Relaxed surfaces of CoGa3Na4O8 (R-3m)

Miller indices refer to the conventional cell with roughly a = 5.9 Å, c = 15.8 Å. A slab's termination, or an adsorbate's site, needn't be the most stable one. Unless it was free, the lattice is the bulk crystal's, which may come from another functional.

A (01-12) slab (3 Co, 9 Ga, 12 Na and 24 O atoms), relaxed in r2SCAN+rVV10 with the first 16 atoms held:
48
Lattice="5.8915 0 0 0 6.2618 0 0 0 25.8501" pbc="T T F"
O 0 6.221 11.694
O 2.946 6.227 11.735
Na 1.473 1.745 11.874
Na 4.419 1.745 11.874
Ga 1.473 4.876 11.874
Ga 4.419 4.876 11.874
O 0 3.525 12.013
O 2.946 3.531 12.054
O 1.5 4.809 13.875
O 4.392 4.809 13.875
Na 0 0.359 14.016
Na 2.946 0.359 14.016
Ga 0 3.49 14.016
Co 2.946 3.49 14.016
O 1.5 2.171 14.156
O 4.392 2.171 14.156
O 0 2.679 7.374
Na 1.466 4.56 7.375
Na 4.426 4.56 7.375
O 2.946 2.706 7.456
O 2.946 0.108 7.669
Ga 1.469 1.476 7.711
Ga 4.422 1.476 7.711
O 0 0.089 7.767
O 1.444 1.327 9.644
O 4.447 1.327 9.644
Co 0 0.007 9.737
Na 0 3.182 9.707
Na 2.946 3.175 9.734
Ga 2.946 6.251 9.723
O 1.447 4.957 9.847
O 4.445 4.957 9.847
O 0 3.443 16.039
O 2.946 3.45 15.983
O 2.946 0.744 16.228
Ga 1.484 2.129 16.167
Ga 4.407 2.129 16.167
Na 1.471 5.196 16.172
Na 4.42 5.196 16.172
O 0 0.754 16.32
Ga 2.946 0.596 18.164
Co 0 0.659 18.177
O 1.458 1.972 18.161
O 4.434 1.972 18.161
O 1.442 5.683 18.438
O 4.45 5.683 18.438
Na 0 3.828 18.513
Na 2.946 3.805 18.541

A (11-20) slab (4 Co, 12 Ga, 16 Na and 32 O atoms), relaxed in r2SCAN+rVV10:
64
Lattice="6.2618 0 0 0.7187 8.5675 0 0 0 26.6029" pbc="T T F"
O 2.506 4.812 6.541
Na 0.573 5.836 6.7
O 5.232 4.363 7.324
Co 3.81 5.392 7.352
Na 1.897 3.319 8.125
Ga 5.012 3.016 8.501
O 0.143 1.697 8.551
Na 3.754 8.431 8.631
O 0.751 6.766 8.692
O 3.492 6.292 8.774
O 3.594 1.923 8.901
Ga 6.961 8.512 9.165
Na 5.293 6.03 10.084
Ga 2.058 6.171 10.138
O 4.942 3.698 10.311
O 1.986 4.273 10.323
Na 1.601 2.022 10.391
O 2.042 8.296 10.461
O 5.577 8.519 10.459
Ga 4.594 1.821 10.647
Ga 3.34 4.087 11.704
O 3.417 6.048 11.701
O 0.703 6.428 11.744
Na 6.547 4.072 11.798
O 6.102 1.718 11.929
O 3.303 2.07 11.931
Na 3.76 8.289 11.854
Co 6.916 8.355 11.91
Ga 2.028 6.216 13.155
Na 5.138 6.198 13.189
O 4.71 3.905 13.27
O 2.085 4.221 13.293
O 1.938 8.188 13.333
O 5.575 8.505 13.31
Na 1.648 1.914 13.414
Ga 4.8 1.933 13.448
Na 6.532 4.005 14.749
Co 3.426 4.071 14.693
O 3.331 6.001 14.674
O 6.793 6.354 14.671
Na 3.776 8.356 14.805
O 6.189 1.764 14.902
O 3.474 2.144 14.859
Ga 6.83 8.371 14.899
Ga 1.822 6.105 15.956
O 4.814 4.013 16.142
O 2.087 4.235 16.144
Na 5.091 6.306 16.212
O 2.17 7.982 16.292
O 5.476 8.557 16.28
Na 1.803 1.746 16.519
Ga 4.83 1.888 16.465
Ga 3.471 4.228 17.438
O 0.823 6.206 17.702
O 6.264 2.008 17.829
O 3.522 2.482 17.911
Na 6.526 4.147 17.972
O 3.634 5.981 18.052
Ga 2.24 7.3 18.102
Na 5.387 7.603 18.478
O 1.742 0.079 19.279
Co 0.32 1.108 19.251
Na 3.344 1.552 19.903
O 5.278 0.528 20.062

A (02-21) slab (5 Co, 15 Ga, 20 Na and 40 O atoms), relaxed in r2SCAN+rVV10 with the first 28 atoms held:
80
Lattice="5.8915 0 0 -2.9457 10.6514 0 0 0 27.4118" pbc="T T F"
O -1.446 8.685 11.847
O 1.446 8.685 11.847
O 2.946 3.33 11.858
O 0 3.352 11.893
Na 1.473 1.644 12.447
Na 4.419 1.644 12.447
Na 0 6.97 12.447
Na 2.946 6.97 12.447
O -1.446 5.255 13.046
O 1.446 5.255 13.046
O 0 10.588 13
O 2.946 10.61 13.035
Co 0 4.104 13.706
Ga 2.946 4.104 13.706
Ga -1.473 9.429 13.706
Ga 1.473 9.429 13.706
O 1.446 2.952 14.365
O 4.446 2.952 14.365
O 0 8.249 14.376
O 2.946 8.271 14.411
Na 0 1.237 14.965
Na 2.946 1.237 14.965
Na -1.473 6.563 14.965
Na 1.473 6.563 14.965
O 0 4.855 15.519
O 2.946 4.877 15.554
O -1.5 10.173 15.565
O 1.5 10.173 15.565
Na 4.402 2.2 7.251
Na 2.967 7.459 7.277
O 2.974 0.608 7.928
O -0.034 0.659 7.999
O -1.529 5.904 7.99
O 1.552 5.945 8.019
Ga 0.016 5.086 8.728
Ga -1.465 10.398 8.71
Co 2.944 4.947 8.776
Ga 1.46 10.317 8.76
O 2.952 9.035 9.2
O 4.413 3.748 9.294
O 1.477 3.812 9.353
O -0.009 9.125 9.395
Na 0.037 2.107 9.821
Na 2.911 2.087 9.821
Na -1.44 7.421 9.811
Na 1.442 7.42 9.827
O 2.963 5.663 10.495
O 1.49 0.349 10.562
O 4.401 0.342 10.577
O -0.013 5.727 10.561
Ga 1.461 4.499 11.202
Ga 4.432 4.486 11.193
Co -0.002 9.841 11.2
Ga 2.951 9.832 11.201
Ga 1.465 3.706 16.207
Ga 4.428 3.717 16.214
Ga 0.006 9.019 16.215
Co 2.944 9.027 16.214
O -0.014 2.487 16.836
O -1.518 7.847 16.827
O 1.515 7.841 16.844
O 2.963 2.541 16.921
Na 1.522 0.787 17.591
Na 4.374 0.785 17.614
Na 0.035 6.095 17.58
Na 2.912 6.113 17.595
O 1.495 4.386 18.066
O 4.4 4.448 18.131
O 0.009 9.738 18.096
O 2.941 9.787 18.082
Ga 0.014 3.172 18.648
Ga -1.478 8.528 18.637
Co 2.943 3.207 18.664
Ga 1.458 8.447 18.689
O 1.502 2.234 19.396
O 4.41 2.271 19.425
O -0.043 7.519 19.405
O 2.964 7.625 19.493
Na 0.001 0.724 20.155
Na -1.514 6.007 20.17

A (11-26) slab (6 Co, 18 Ga, 24 Na and 48 O atoms), relaxed in r2SCAN+rVV10 with the first 36 atoms held:
96
Lattice="8.5976 0 0 -4.0371 9.3718 0 0 0 26.0476" pbc="T T F"
O 2.568 1.106 10.772
O 0.553 5.828 10.792
O 4.531 2.895 11.333
O 2.475 7.564 11.369
Ga 2.542 2.947 11.562
Na 6.841 2.947 11.562
Co 0.523 7.633 11.562
Na 4.822 7.633 11.562
O 0.553 2.999 11.791
O -1.428 7.701 11.755
O 4.531 0.066 12.331
O 2.516 4.788 12.352
Ga 2.542 0.169 12.542
Na 6.841 0.169 12.542
Ga 0.523 4.855 12.542
Na 4.822 4.855 12.542
O -1.469 4.922 12.733
O 0.553 0.272 12.754
O 2.475 2.009 13.33
O 0.493 6.711 13.294
Co 0.523 2.077 13.523
Na 4.822 2.077 13.523
Ga -1.495 6.763 13.523
Na 2.804 6.763 13.523
O 7.169 2.146 13.716
O 5.114 6.815 13.752
O 0.493 3.882 14.293
O -1.521 8.604 14.313
Ga -1.495 3.985 14.504
Na 2.804 3.985 14.504
Ga -3.514 8.671 14.504
Na 0.785 8.671 14.504
O 5.114 4.089 14.715
O 3.091 8.739 14.695
O 0.493 1.155 15.255
O -1.562 5.825 15.291
Na 4.322 0.273 7.385
O -0.191 4.794 7.429
Na 2.261 4.862 7.4
O 1.82 0.169 7.481
Co 0.138 0.203 7.888
O 6.688 0.158 7.875
O 4.706 4.754 7.855
Ga -1.919 4.893 7.869
O -2.136 6.607 8.546
Na 0.246 6.697 8.532
O -0.093 1.857 8.551
Na 2.292 2.025 8.565
Ga 6.615 1.848 8.793
O 4.633 2.036 8.829
Ga 4.597 6.526 8.761
O 2.637 6.654 8.778
O 6.502 3.708 9.413
O 4.519 8.439 9.352
Na 0.294 3.849 9.49
Ga 2.509 8.485 9.541
Na -1.729 8.556 9.504
Co 4.576 3.804 9.592
O 2.624 3.906 9.76
O 0.555 8.555 9.807
O 4.527 5.598 10.438
O 6.539 0.942 10.48
Na 0.279 1.042 10.643
Ga 4.544 1.026 10.586
Na -1.728 5.744 10.637
Ga 2.525 5.718 10.587
Na 2.774 1.204 15.409
Na 0.76 5.894 15.389
Ga 7.138 1.214 15.495
Co 5.088 5.906 15.478
O 3.156 6.009 15.6
O 5.126 1.291 15.676
O 7.062 3.037 16.329
O 5.041 7.679 16.298
Ga 5.109 3.159 16.533
Ga 3.074 7.835 16.509
Na 0.756 3.048 16.583
Na -1.257 7.729 16.567
O 1.091 7.925 16.644
O 3.108 3.222 16.681
O 7.019 0.28 17.246
O 5.004 4.996 17.226
Co 5.043 0.376 17.279
Ga 3.01 5.084 17.26
O 3.209 0.325 17.425
O 1.13 5.038 17.422
Na 0.807 0.197 17.536
Na -1.224 4.939 17.519
Ga 2.96 1.989 18.19
O 4.937 2.052 18.204
Ga 0.929 6.717 18.196
O 2.896 6.781 18.276
Na 7.394 1.982 18.698
O 1.245 2.053 18.676
Na 5.405 6.706 18.689
O -0.782 6.794 18.689
